Relaxed structures from a DFT study of gaseous AlH(OH)2; name: hydridodihydroxoaluminium

They can include metastable forms and fragments. An ion may have rearranged or come apart. Learned potentials proposed many of the starting structures.

The neutral form of AlH(OH)2 (1 Al, 3 H and 2 O atoms, singlet), relaxed in ωB97X-D3(BJ):
6
pbc="F F F"
Al 0.006 0.192 -0.385
H 0.351 1.102 -1.616
O 0.874 0.247 1.074
H 1.617 0.827 1.237
O -1.288 -0.893 -0.51
H -1.56 -1.474 0.2

The anion of AlH(OH)2 (1 Al, 3 H and 2 O atoms, charge -1, doublet), relaxed in ωB97X-D3(BJ):
6
pbc="F F F"
Al 0.143 0.231 -0.503
H -0.301 1.62 -1.22
O 0.776 0.422 1.141
H 1.72 0.271 1.198
O -1.241 -0.864 -0.549
H -1.096 -1.681 -0.068
